Relaxed point defects in Sr3AlO4F (I4/mcm)

Each is one defect in a periodic cell, named by the atoms that it adds and removes. Nearby atoms may have rearranged, and its site needn't be the most stable one. Unless it was free, the lattice is the bulk crystal's, which may come from another functional.

O in place of one Al atom (Al7F8O33Sr24, charge -2, atomic moments summing to 0.9 μB), loosely relaxed in r2SCAN:
72
Lattice="-6.7538 -6.7538 0 6.7538 -6.7538 0 0 0 11.1585" pbc="T T T"
Sr 4.522 -7.888 0.018
Sr 2.239 -5.623 0.019
F 3.351 -3.358 0.013
Sr -1.124 -4.504 0.055
Sr -1.097 -11.207 0.177
O 1.034 -11.26 1.421
O -0.993 -9.024 1.405
O -4.344 -7.689 1.62
O 4.334 -5.875 1.616
O -2.407 -5.821 1.569
O 1.001 -4.242 1.594
O -0.817 -2.288 1.604
O 2.357 -7.732 1.714
Sr -3.516 -9.986 2.613
Sr -6.618 -6.771 2.625
Al -3.345 -6.722 2.74
Sr 2.753 -10.163 2.758
Sr 0.007 -7.337 2.838
Al 3.385 -6.756 2.82
Al 0.01 -3.342 2.765
O -1.545 -10.636 3.803
O -0.559 -11.574 3.91
O -2.432 -7.708 3.899
O -4.301 -5.762 3.895
O 2.484 -5.734 3.946
O 1.046 -2.411 3.898
O 4.351 -7.667 3.98
O -0.931 -4.234 3.951
O 1.053 -9.127 4.199
Sr -2.192 -5.57 5.498
Sr 1.16 -4.495 5.525
Sr -1.118 -2.213 5.531
Sr 1.208 -11.209 5.615
Sr -1.08 -8.963 5.589
Sr -4.477 -7.869 5.585
F -6.703 -6.758 5.65
F 0.028 -6.714 5.557
Sr 4.506 -5.62 5.597
Sr 2.298 -7.85 5.662
F -3.378 -10.095 5.847
F -3.317 -3.352 5.829
O -0.871 -11.108 7.178
O -2.291 -7.598 7.191
O -4.34 -5.824 7.2
O -0.864 -4.396 7.209
O 0.903 -2.336 7.226
O 0.932 -9.058 7.298
O 4.435 -7.618 7.275
O 2.401 -5.802 7.269
Sr 0.019 -13.475 8.3
Al -3.32 -6.72 8.312
Sr 0.016 -6.705 8.297
Al 0.014 -3.372 8.345
Sr -3.343 -10.16 8.428
Al 0.006 -10.117 8.357
Al 3.411 -6.717 8.404
Sr -3.341 -3.346 8.424
O 1.044 -11.036 9.436
O -4.251 -7.746 9.419
O -2.414 -5.704 9.443
O -1.037 -9.243 9.464
O 2.513 -7.741 9.53
O 4.307 -5.687 9.52
O 1.04 -4.266 9.481
O -1.01 -2.484 9.487
F 0.029 -6.722 10.908
F 0.01 -0.013 10.94
Sr -4.469 -5.641 11.034
Sr 1.09 -9.036 11.137
Sr -2.237 -7.836 11.055
F -3.357 -3.356 11.149
Sr 1.134 -2.226 11.076

O in place of one Al atom (Al7F8O33Sr24, charge -4, atomic moments summing to 0.9 μB), loosely relaxed in r2SCAN:
72
Lattice="-6.7538 -6.7538 0 6.7538 -6.7538 0 0 0 11.1585" pbc="T T T"
Sr 2.241 -5.617 0.039
Sr -1.086 -4.541 0.024
F -3.413 -10.087 0.117
Sr 4.566 -7.855 0.056
Sr 1.107 -2.191 0.056
Sr -1.128 -11.015 0.225
O -0.719 -8.762 0.996
O 1.258 -11.005 1.355
O -4.309 -7.705 1.623
O -2.485 -5.741 1.552
O 0.959 -4.27 1.627
O -1.036 -2.524 1.587
O 2.417 -7.776 1.682
O 4.314 -5.871 1.681
Sr 0.03 -12.478 2.733
O -1.252 -10.093 2.713
Al -3.379 -6.7 2.729
Sr 3.075 -10.131 2.778
Sr 0.034 -7.765 2.843
Al 3.375 -6.818 2.848
Al -0.086 -3.4 2.789
Sr 3.149 -3.438 2.8
O -2.455 -7.637 3.916
O -4.334 -5.714 3.885
O 0.982 -2.564 3.95
O 4.233 -7.809 4.021
O 2.473 -5.784 3.959
O -1.075 -4.234 3.991
O 1.254 -9.26 4.22
O -0.811 -11.41 4.513
Sr -1.135 -9.207 5.357
Sr -4.523 -7.909 5.508
Sr -2.228 -5.647 5.526
Sr 1.105 -4.576 5.545
Sr -1.101 -2.24 5.544
F -0.011 -6.811 5.602
F 3.345 -3.428 5.585
Sr 1.18 -11.227 5.694
Sr 2.276 -7.91 5.724
Sr 4.449 -5.746 5.687
F 0.052 -0.118 5.848
F -3.276 -3.39 5.938
O -2.409 -7.754 7.145
O -4.345 -5.872 7.194
O 1.044 -2.5 7.174
O -1.03 -11.196 7.333
O 0.833 -9.113 7.29
O 4.416 -7.678 7.338
O 2.378 -5.811 7.327
O -0.861 -4.413 7.291
Sr -0.112 -6.859 8.243
Al -3.379 -6.817 8.286
Sr -0.002 -13.436 8.379
Al -0.1 -10.147 8.366
Al 3.421 -6.71 8.443
Al 0.11 -3.382 8.371
Sr 3.39 -3.399 8.385
Sr -3.194 -3.341 8.419
O 0.944 -11.083 9.424
O -1.145 -9.194 9.386
O -4.368 -7.753 9.415
O -2.415 -5.808 9.38
O 2.585 -7.788 9.516
O -0.909 -2.416 9.461
O 4.29 -5.693 9.593
O 1.13 -4.184 9.554
F 0.082 -6.637 10.685
F -3.243 -3.387 10.911
Sr 1.239 -9.044 11.021
Sr -2.317 -7.774 11.042
Sr -4.479 -5.613 11.018
F -0.004 -13.441 11.063

Sr in place of one F atom (Al8F7O32Sr25, charge +1), loosely relaxed in r2SCAN:
72
Lattice="-6.7538 -6.7538 0 6.7538 -6.7538 0 0 0 11.1585" pbc="T T T"
Sr -1.212 -11.143 0.231
Sr -4.488 -5.617 0.152
Sr 1.164 -2.318 0.2
Sr 4.33 -8.01 0.329
O 1.061 -10.918 1.739
O -0.925 -9.071 1.662
O -4.152 -7.833 1.716
O 2.309 -7.703 1.703
O -2.343 -5.808 1.66
O 0.961 -4.39 1.667
O 4.099 -5.651 1.751
O -1.136 -2.669 1.758
Sr -0.048 -13.444 2.758
Al 0.021 -9.995 2.833
Al -3.25 -6.784 2.813
Sr 0.005 -6.757 2.822
Al -0.025 -3.509 2.838
Sr 3.341 -3.409 2.84
Al 3.231 -6.721 2.859
Sr -3.343 -3.48 2.853
O -0.951 -11.02 3.897
O 4.294 -7.667 3.907
O -4.232 -5.796 3.905
O 0.96 -2.494 3.898
O 0.916 -9.057 4.033
O -2.309 -7.702 4.001
O 2.272 -5.845 4.043
O -0.906 -4.468 4.024
F -6.712 -6.743 5.198
Sr 1.214 -11.148 5.416
Sr -4.41 -7.968 5.397
F 3.411 -10.093 5.48
Sr 4.485 -5.603 5.505
F 3.374 -3.414 5.509
Sr -1.148 -2.257 5.493
Sr -1.125 -9.011 5.682
Sr 2.249 -7.861 5.679
Sr -2.205 -5.638 5.67
Sr 1.098 -4.526 5.686
F -0.008 -6.786 5.94
O -0.881 -11.176 7.156
O -4.205 -5.683 7.177
O 0.911 -2.327 7.179
O 1.078 -9.318 7.319
O -2.6 -7.87 7.302
O 4.482 -7.637 7.257
O 2.517 -5.747 7.281
O -1.05 -4.188 7.294
Sr -6.351 -6.626 7.43
Al 0.012 -10.255 8.396
Al -3.435 -6.759 8.396
Al 3.466 -6.728 8.41
Sr -3.309 -3.35 8.382
Sr 3.33 -3.423 8.401
Al -0.021 -3.262 8.4
Sr 0.052 -6.811 8.471
O -0.897 -9.199 9.493
O 2.475 -7.723 9.5
O -4.639 -7.518 9.487
O -2.392 -5.905 9.522
O 0.99 -4.254 9.467
O 0.779 -11.354 9.561
O 4.297 -5.72 9.623
O -0.978 -2.399 9.642
Sr 6.391 -6.833 9.889
F -3.387 -10.066 11.049
F -3.42 -3.437 11.036
Sr 1.131 -9.006 11.143
F 0.028 -6.759 11.062
Sr 2.237 -5.604 11.14
Sr -1.127 -4.534 11.129
Sr -2.217 -7.875 11.151

Sr in place of one F atom (Al8F7O32Sr25, charge +3), loosely relaxed in r2SCAN:
72
Lattice="-6.7538 -6.7538 0 6.7538 -6.7538 0 0 0 11.1585" pbc="T T T"
Sr -1.28 -11.02 0.111
Sr 4.263 -8.035 0.11
Sr -4.264 -5.479 0.107
Sr 1.276 -2.492 0.109
O 0.77 -11.24 1.589
O -0.92 -9.09 1.648
O 2.333 -7.675 1.649
O -4.488 -7.524 1.589
O 4.485 -5.987 1.589
O -2.337 -5.837 1.649
O 0.915 -4.422 1.648
O -0.77 -2.27 1.589
Sr -0.003 -6.755 2.747
Al -0.021 -10.136 2.778
Al 3.381 -6.777 2.779
Al -3.384 -6.734 2.78
Al 0.019 -3.374 2.78
Sr -0.003 -0.003 2.929
Sr -3.378 -3.38 2.975
Sr 3.375 -3.38 2.975
O -1.046 -11.025 3.912
O 1.016 -9.239 3.908
O -2.485 -7.772 3.907
O 4.268 -7.801 3.914
O -4.274 -5.71 3.913
O 2.482 -5.739 3.907
O -1.018 -4.272 3.908
O 1.045 -2.486 3.913
F -0.002 -0.002 5.423
Sr 1.123 -11.227 5.536
Sr -4.473 -7.88 5.535
Sr 4.471 -5.632 5.533
Sr -1.126 -2.284 5.534
Sr -1.141 -8.987 5.624
Sr 2.23 -7.898 5.626
Sr -2.235 -5.615 5.624
Sr 1.141 -4.522 5.624
F -3.379 -3.379 5.594
F 3.377 -3.379 5.594
F -0.001 -6.755 5.723
O -1.006 -11.128 7.209
O 4.371 -7.759 7.209
O -4.373 -5.753 7.209
O 1.001 -2.384 7.207
O 1.035 -9.324 7.323
O -2.57 -7.792 7.32
O 2.566 -5.72 7.32
O -1.037 -4.188 7.321
Sr 0 -0.002 7.831
Sr -3.379 -3.379 8.232
Sr 3.373 -3.377 8.234
Al -0.033 -10.254 8.407
Sr -0.002 -6.756 8.423
Al 3.496 -6.787 8.406
Al -3.5 -6.726 8.407
Al 0.031 -3.258 8.406
O -0.927 -9.186 9.513
O 2.427 -7.679 9.512
O -2.428 -5.832 9.51
O 0.923 -4.329 9.512
O 0.698 -11.385 9.614
O -4.629 -7.459 9.614
O 4.626 -6.054 9.613
O -0.705 -2.13 9.613
Sr -0.001 -0.007 10.649
Sr 1.094 -8.994 11.128
Sr -2.241 -7.849 11.128
F -0.001 -6.756 11.072
Sr 2.237 -5.66 11.129
Sr -1.099 -4.518 11.127
F -3.379 -3.379 11.051
F 3.375 -3.379 11.061

Sr in place of one F atom (Al8F7O32Sr25, charge -3), loosely relaxed in r2SCAN:
72
Lattice="-6.7538 -6.7538 0 6.7538 -6.7538 0 0 0 11.1585" pbc="T T T"
Sr 1.132 -8.923 0.015
Sr -1.092 -11.194 0.059
Sr -4.355 -5.539 0.128
Sr 4.43 -7.908 0.16
F 3.44 -3.503 0.246
F -3.298 -3.341 0.285
Sr 1.239 -2.391 0.252
O -0.91 -9.043 1.667
O 2.302 -7.626 1.682
O -2.275 -5.852 1.664
O 0.884 -4.486 1.692
O 1.073 -10.922 1.801
O -4.07 -7.924 1.796
O 4.267 -5.761 1.8
O -1.053 -2.568 1.788
Sr -0.111 -13.369 2.647
Sr -3.305 -10.142 2.82
Al 0.013 -9.976 2.822
Al -3.225 -6.787 2.82
Sr 0.002 -6.738 2.819
Sr -3.347 -3.403 2.819
Al 3.253 -6.744 2.854
Al -0.016 -3.503 2.852
O -4.207 -5.751 3.842
O -1.014 -10.951 3.873
O 4.209 -7.753 3.937
O 0.988 -2.545 3.93
O 0.897 -9.006 4.006
O -2.274 -7.653 4.028
O 2.284 -5.832 4.016
O -0.93 -4.448 4.025
F 0.016 -13.477 5.036
Sr 1.175 -11.172 5.402
F 3.394 -10.091 5.448
F 3.33 -3.348 5.446
Sr -4.468 -7.893 5.465
Sr 4.417 -5.558 5.455
Sr -1.164 -2.273 5.507
Sr -1.131 -8.993 5.708
Sr 2.22 -7.882 5.718
Sr -2.251 -5.637 5.688
Sr 1.107 -4.506 5.705
F 0 -6.763 5.946
O -4.292 -5.707 6.934
O -1.107 -11.005 7.007
O 1.03 -9.416 7.246
O 4.328 -7.705 7.199
O 2.558 -5.694 7.25
O 0.893 -2.37 7.17
Sr -0.05 -13.316 7.345
O -2.622 -7.763 7.298
O -1.014 -4.251 7.293
Sr 3.263 -10.178 8.38
Sr -3.274 -10.087 8.403
Al -3.775 -6.785 8.433
Al 3.413 -6.74 8.399
Al -0.017 -3.286 8.408
Al 0.057 -10.47 8.453
Sr -0.318 -6.888 8.462
O -0.959 -9.262 9.439
O 2.391 -7.721 9.45
O -2.516 -5.853 9.463
O 0.942 -4.299 9.505
O -0.983 -2.396 9.606
O -4.164 -8.111 9.718
O 4.275 -5.854 9.66
O 1.335 -10.752 9.788
Sr -6.623 -6.807 9.866
F -0.038 -6.726 10.993
Sr -2.246 -7.933 11.146
Sr 2.219 -5.633 11.116
Sr -1.147 -4.508 11.118

Sr in place of one F atom (Al8F7O32Sr25, charge +2, atomic moments summing to 0.4 μB), loosely relaxed in r2SCAN:
72
Lattice="-6.7538 -6.7538 0 6.7538 -6.7538 0 0 0 11.1585" pbc="T T T"
Sr -1.235 -11.076 0.204
Sr -4.391 -5.563 0.172
Sr 1.208 -2.389 0.205
Sr 4.295 -8.016 0.252
O 0.959 -11.004 1.693
O -0.931 -9.058 1.656
O -4.216 -7.748 1.68
O 2.31 -7.704 1.677
O -2.328 -5.796 1.656
O 4.237 -5.781 1.693
O 0.972 -4.414 1.662
O -1.02 -2.561 1.697
Sr -0.047 -13.417 2.804
Al 0.002 -10.017 2.82
Al -3.27 -6.761 2.809
Sr 0.004 -6.758 2.803
Al 3.27 -6.751 2.83
Al -0.001 -3.484 2.82
Sr -3.32 -3.446 2.883
Sr 3.343 -3.402 2.888
O -0.989 -11.021 3.891
O 4.273 -7.729 3.906
O -4.232 -5.75 3.896
O 1.009 -2.524 3.904
O 0.93 -9.091 4.003
O -2.348 -7.711 3.984
O 2.342 -5.809 3.997
O -0.948 -4.411 3.99
F -6.719 -6.745 5.233
Sr -4.428 -7.935 5.443
Sr 1.187 -11.175 5.457
Sr 4.465 -5.606 5.503
F -3.356 -3.358 5.539
Sr -1.142 -2.282 5.489
F 3.376 -3.401 5.557
Sr -1.134 -9.002 5.67
Sr 2.246 -7.877 5.667
Sr -2.225 -5.632 5.679
Sr 1.115 -4.526 5.678
F -0.004 -6.772 5.878
O -0.923 -11.167 7.171
O 4.466 -7.668 7.218
O -4.341 -5.776 7.156
O 0.934 -2.336 7.176
O 1.05 -9.308 7.332
O -2.577 -7.832 7.333
O 2.537 -5.745 7.31
O -1.042 -4.192 7.318
Sr -6.577 -6.7 7.514
Sr 3.352 -3.411 8.335
Sr -3.326 -3.348 8.332
Al -0.005 -10.264 8.403
Sr 0.025 -6.828 8.436
Al 3.5 -6.758 8.408
Al -3.498 -6.75 8.398
Al 0.003 -3.248 8.401
O -0.926 -9.217 9.506
O 2.491 -7.738 9.5
O -4.65 -7.518 9.546
O -2.478 -5.839 9.519
O 0.994 -4.239 9.492
O 0.765 -11.351 9.594
O 4.424 -5.845 9.636
O -0.897 -2.289 9.624
Sr 6.574 -6.789 10.126
F 0.018 -6.753 11.017
F -3.381 -10.091 11.068
Sr 1.112 -9.002 11.135
Sr -2.226 -7.853 11.134
Sr 2.241 -5.628 11.118
Sr -1.11 -4.525 11.109
F -3.405 -3.411 11.06

Sr in place of one F atom (Al8F7O32Sr25, charge -2, atomic moments summing to 0.6 μB), loosely relaxed in r2SCAN:
72
Lattice="-6.7538 -6.7538 0 6.7538 -6.7538 0 0 0 11.1585" pbc="T T T"
Sr -2.251 -7.901 0.017
Sr -1.122 -11.164 0.117
Sr -4.479 -5.628 0.113
F -3.411 -3.413 0.114
Sr 4.459 -7.958 0.212
F 3.425 -3.496 0.286
Sr 1.226 -2.43 0.265
O -0.87 -9.016 1.664
O 2.319 -7.66 1.679
O -2.336 -5.828 1.67
O 0.885 -4.536 1.687
O 1.042 -10.937 1.785
O -4.121 -7.894 1.797
O 4.254 -5.738 1.788
O -1.118 -2.69 1.784
Sr -0.081 -13.311 2.632
Al 0.022 -9.959 2.832
Al -3.256 -6.782 2.828
Sr 0.004 -6.752 2.833
Al 3.268 -6.742 2.846
Al -0.022 -3.556 2.849
Sr -3.35 -3.44 2.796
Sr 3.391 -3.408 2.852
O -1 -10.94 3.897
O 4.255 -7.722 3.923
O -4.229 -5.753 3.874
O 1.024 -2.611 3.908
O 0.907 -9 4.019
O -2.308 -7.674 4.023
O 2.327 -5.818 4.021
O -0.921 -4.481 4.042
F -6.715 -6.769 5.035
Sr 1.209 -11.129 5.41
F 3.409 -10.058 5.426
F -3.377 -10.126 5.536
Sr -4.468 -7.924 5.451
Sr 4.473 -5.572 5.504
Sr -1.145 -2.28 5.475
Sr -1.142 -8.968 5.69
Sr 2.26 -7.841 5.707
Sr -2.276 -5.634 5.676
Sr 1.117 -4.527 5.71
F -0.012 -6.757 5.894
O -4.267 -5.567 7.013
O 0.88 -2.392 7.138
O -0.947 -11.034 7.166
O 4.451 -7.652 7.181
Sr 0.131 -13.301 7.34
O 1.038 -9.243 7.261
O -2.65 -7.729 7.28
O 2.576 -5.732 7.269
O -1.02 -4.291 7.317
Sr -3.38 -10.059 8.41
Al 0.016 -10.15 8.386
Sr -0.359 -6.717 8.428
Al 3.505 -6.744 8.401
Sr -3.414 -3.481 8.421
Al -0.032 -3.279 8.405
Al -3.789 -6.795 8.456
O -0.995 -9.134 9.424
O 2.563 -7.766 9.504
O -2.563 -5.837 9.487
O 0.97 -4.284 9.48
O 0.936 -10.98 9.644
O 4.384 -5.768 9.602
O -1.054 -2.487 9.62
O -4.148 -8.134 9.758
Sr 0.051 -0.161 9.842
F 0 -6.742 10.954
Sr 1.148 -8.954 11.126
Sr 2.25 -5.651 11.104
Sr -1.163 -4.539 11.137

Sr in place of one F atom (Al8F7O32Sr25, charge -4, atomic moments summing to 0.5 μB), loosely relaxed in r2SCAN:
72
Lattice="-6.7538 -6.7538 0 6.7538 -6.7538 0 0 0 11.1585" pbc="T T T"
Sr 1.117 -8.905 0.037
Sr -2.252 -7.915 0.024
Sr -1.131 -11.247 0.076
Sr 4.375 -7.955 0.208
F 3.432 -3.513 0.244
Sr 1.254 -2.398 0.288
F 3.371 -10.121 0.485
O -2.33 -5.859 1.634
O 0.962 -11 1.736
O -0.919 -9.036 1.706
O 2.266 -7.563 1.671
O 0.897 -4.489 1.719
O 4.278 -5.755 1.841
O -1.066 -2.597 1.775
O -4.054 -8 1.876
Sr -0.017 -13.331 2.614
Al 0.013 -10.003 2.818
Al -3.232 -6.786 2.818
Sr -0.014 -6.734 2.799
Sr 3.443 -3.446 2.823
Al 3.251 -6.75 2.863
Sr -3.327 -3.485 2.875
Al -0.035 -3.507 2.85
O -4.251 -5.755 3.82
O -0.983 -10.971 3.898
O 4.177 -7.795 3.935
O 0.955 -2.549 3.931
O 0.962 -9.062 3.969
O -2.225 -7.574 4.043
O 2.293 -5.84 4.03
O -0.981 -4.442 4.008
F 0.002 -13.493 5.045
F -3.373 -10.108 5.346
Sr 1.172 -11.176 5.445
Sr -4.443 -7.912 5.431
Sr 4.442 -5.564 5.495
F -3.352 -3.351 5.502
Sr -1.131 -2.25 5.503
Sr -1.121 -9.008 5.709
Sr 2.22 -7.87 5.689
Sr -2.212 -5.641 5.735
Sr 1.111 -4.494 5.72
F 0.016 -6.754 5.958
O -4.286 -5.786 6.905
O -1.092 -11.008 7.05
O 1.091 -2.465 7.076
O 0.964 -9.329 7.189
O 4.272 -7.688 7.199
O 2.611 -5.597 7.248
O -0.985 -4.126 7.234
O -2.607 -7.81 7.301
Sr 0.022 -13.306 7.382
Sr -3.316 -3.351 8.236
Sr -3.32 -10.055 8.379
Al -3.758 -6.817 8.429
Al 3.38 -6.695 8.401
Al -0.023 -3.123 8.418
Al 0.16 -10.459 8.506
Sr -0.205 -7.017 8.487
O 2.18 -7.505 9.404
O -2.503 -5.877 9.421
O -0.899 -9.283 9.519
O 0.911 -4.181 9.548
O 1.62 -10.455 9.631
O -1.345 -2.586 9.623
O 4.288 -5.932 9.706
O -4.109 -8.105 9.758
Sr 0.068 -0.313 9.866
F -0.062 -6.715 11.056
Sr 2.181 -5.607 11.093
Sr -4.465 -5.467 11.076
Sr -1.198 -4.515 11.083

Sr in place of one O atom (Al8F8O31Sr25, charge +2), loosely relaxed in r2SCAN:
72
Lattice="-6.7538 -6.7538 0 6.7538 -6.7538 0 0 0 11.1585" pbc="T T T"
Sr 4.542 -7.899 0.003
F -0.039 -6.772 0.003
Sr 2.228 -5.588 0.006
F -3.394 -3.414 0.005
O 0.897 -11.19 1.579
O -1.059 -9.238 1.579
O -4.402 -7.771 1.641
O -2.478 -5.853 1.616
O 4.473 -5.685 1.55
O 0.893 -4.381 1.626
O -1.003 -2.474 1.626
O 2.506 -7.623 1.721
Sr -0.331 -6.591 2.605
Sr -3.219 -3.707 2.603
Sr -3.329 -10.095 2.75
Al -0.015 -10.148 2.742
Al 3.594 -6.54 2.711
Sr 0.032 -13.459 2.753
Al -3.454 -6.827 2.767
Al 0 -3.374 2.77
O 2.554 -5.663 3.844
O -1.015 -4.389 3.847
O -0.974 -11.105 3.924
O -2.424 -7.71 3.887
O 4.461 -7.582 3.852
O -4.329 -5.795 3.891
O 0.926 -2.453 3.944
Sr 2.013 -8.112 4.016
F 3.2 -9.868 5.393
F 0.264 -6.929 5.387
Sr 1.16 -4.537 5.54
Sr -1.158 -2.216 5.543
Sr 1.077 -11.364 5.571
Sr -1.233 -9.049 5.568
Sr -4.547 -7.923 5.562
Sr -2.27 -5.648 5.559
Sr 4.515 -5.619 5.58
F 3.341 -3.355 5.576
F 0.023 -0.037 5.572
Sr 2.24 -7.896 6.738
O 0.719 -9.4 7.07
O -2.379 -7.671 7.206
O -4.299 -5.76 7.211
O -1.016 -4.392 7.201
O 0.924 -2.452 7.217
O 4.533 -7.549 7.334
O 2.581 -5.601 7.327
O -1.112 -11.251 7.401
Al -3.403 -6.783 8.333
Al -0.042 -3.42 8.332
Sr 0.022 -0.057 8.349
Al -0.086 -10.215 8.384
Sr 3.32 -3.362 8.358
Sr -0.243 -6.697 8.521
Al 3.57 -6.558 8.472
Sr -3.315 -3.618 8.529
O 2.415 -7.718 9.253
O -4.366 -7.751 9.436
O 1.023 -11.045 9.486
O -0.922 -9.112 9.486
O -2.444 -5.822 9.493
O 0.865 -4.418 9.484
O -1.042 -2.518 9.486
O 4.336 -5.774 9.75
F 0.001 -0.064 11.044
Sr -1.077 -11.207 11.125
Sr 1.153 -8.978 11.139
Sr -2.312 -7.954 11.121
Sr -4.575 -5.686 11.119
Sr -1.123 -4.498 11.119
F 3.311 -3.377 11.073
Sr 1.1 -2.277 11.123

Sr in place of one O atom (Al8F8O31Sr25, charge +4), relaxed in r2SCAN:
72
Lattice="-6.7538 -6.7538 0 6.7538 -6.7538 0 0 0 11.1585" pbc="T T T"
Sr -2.246 -7.914 0.014
Sr 4.562 -7.866 -0.001
Sr -4.538 -5.624 0.014
F 3.376 -10.101 0.175
F 0.029 -6.754 0.174
O 0.639 -11.356 1.657
O -1.224 -9.49 1.659
O -4.334 -7.71 1.664
O -2.387 -5.762 1.734
O 1.053 -4.234 1.691
O -0.857 -2.325 1.692
O 2.446 -7.683 1.905
O 4.563 -5.566 1.867
Al -0.968 -11.098 2.348
Sr -0.081 -6.241 2.643
Sr -2.862 -3.457 2.643
Al -3.381 -6.756 2.831
Al 0.118 -3.261 2.817
Sr -3.573 -9.89 2.907
Sr -6.514 -6.95 2.906
Al 3.497 -6.632 2.929
Sr 0.873 -9.264 3.11
O -0.884 -4.263 3.91
O -2.469 -7.755 3.967
O 4.512 -7.575 4.003
O -4.381 -5.845 3.967
O 2.555 -5.617 4.004
O 1.027 -2.351 4.004
O -0.804 -10.936 4.082
F 2.742 -9.877 4.72
F 0.257 -7.396 4.715
Sr -2.261 -5.634 5.559
Sr 1.167 -4.476 5.638
Sr -1.101 -2.211 5.637
Sr 1.128 -11.383 5.746
Sr -1.253 -9.003 5.744
Sr -4.476 -7.853 5.717
Sr 2.399 -7.732 5.729
Sr 4.572 -5.557 5.692
F 3.345 -3.351 5.772
F 0.025 -0.032 5.77
O 0.988 -9.139 7.079
O -0.982 -4.357 7.173
O 4.302 -7.774 7.291
O -2.276 -7.548 7.254
O 2.355 -5.831 7.292
O -4.175 -5.656 7.255
O 0.94 -2.435 7.294
O -0.94 -11.07 7.379
Al 0.111 -10.019 8.334
Al 3.328 -6.803 8.417
Al -3.292 -6.67 8.408
Al -0.05 -3.426 8.372
Sr 3.249 -3.379 8.385
Sr -0.002 -0.128 8.384
Sr -0.02 -6.723 8.506
Sr -3.345 -3.397 8.504
O -4.299 -7.68 9.45
O 1.108 -10.937 9.486
O -0.807 -9.023 9.487
O 4.268 -5.862 9.542
O 0.904 -4.393 9.516
O -1.017 -2.474 9.517
O 2.384 -7.749 9.568
O -2.374 -5.75 9.595
Sr -1.099 -11.23 10.73
F 6.748 -6.754 10.929
F 3.377 -3.382 10.931
Sr 1.143 -8.987 11.085
Sr -1.102 -4.479 11.111
Sr 1.164 -2.213 11.082
Sr 2.264 -5.569 11.157

Sr in place of one O atom (Al8F8O31Sr25, charge -2, atomic moments summing to 0.8 μB), loosely relaxed in r2SCAN:
72
Lattice="-6.7538 -6.7538 0 6.7538 -6.7538 0 0 0 11.1585" pbc="T T T"
Sr 1.144 -8.961 0.091
Sr 2.199 -5.614 0.076
F 3.243 -3.412 0.14
O -1.236 -9.345 1.516
O 4.854 -5.993 1.549
O 0.871 -11.183 1.562
O -4.575 -7.677 1.623
O 2.729 -7.592 1.574
O -2.703 -5.764 1.573
O 0.731 -4.403 1.593
O -0.993 -2.38 1.569
Sr -0.692 -6.765 2.429
Sr -3.375 -3.4 2.647
Al 0.034 -9.988 2.727
Al 3.756 -6.636 2.691
Sr -3.345 -9.979 2.775
Al -3.612 -6.738 2.753
Al -0.111 -3.365 2.756
Sr 0.068 -13.347 2.854
O 2.896 -5.408 3.611
Sr 1.483 -7.562 3.739
O -2.645 -7.75 3.824
O -1.284 -4.118 3.852
O 0.933 -2.524 3.924
O -0.836 -11.042 3.95
O 4.35 -7.643 4.018
O -4.43 -5.794 3.96
Sr 1.21 -4.671 5.433
Sr -1.092 -8.974 5.543
Sr -2.148 -5.677 5.529
Sr 4.557 -5.571 5.532
F 0.018 -0.027 5.528
Sr 1.176 -11.243 5.62
F -3.363 -10.091 5.637
Sr -4.531 -7.926 5.575
Sr -1.108 -2.278 5.58
F 0.332 -6.988 6.07
Sr 2.516 -8.101 6.225
F -3.173 -3.537 6.182
O -2.395 -7.702 7.183
O 2.583 -5.68 7.216
O -0.734 -4.571 7.156
O -0.982 -11.16 7.297
O -4.44 -5.921 7.288
O 0.904 -2.399 7.251
O 1.006 -9.331 7.376
O 4.573 -7.541 7.401
Sr -6.69 -6.778 8.238
Al -3.385 -6.84 8.343
Al 0.013 -3.493 8.32
Sr 3.366 -3.431 8.319
Al -0.053 -10.19 8.427
Sr -0.01 -6.77 8.426
Al 3.456 -6.609 8.432
Sr -3.486 -3.556 8.57
O 2.43 -7.667 9.433
O -1.08 -2.666 9.445
O -1.026 -9.175 9.485
O -4.266 -7.877 9.47
O -2.486 -5.818 9.477
O 0.978 -4.394 9.505
O 0.95 -11.087 9.558
O 4.204 -5.609 9.626
F 0.015 -0.101 10.724
Sr 4.564 -7.877 11.05
Sr -1.095 -11.243 11.14
F 3.318 -10.141 11.122
Sr -2.355 -7.975 11.073
F -0.073 -6.792 11.06
Sr -4.614 -5.685 11.116
Sr -1.206 -4.524 11.124
Sr 1.049 -2.303 11.113
